Relaxed crystal structures

LuNbN2 (P63/mmc), no spin, relaxed in r2SCAN:
{"group": "P6_3/mmc", "cell": {"a": 3.145, "c": 10.876}, "sites": [["N", "4f", "1/3", "2/3", 0.6282], ["Lu", "2a", 0, 0, 0], ["Nb", "2c", "1/3", "2/3", 0.25]]}
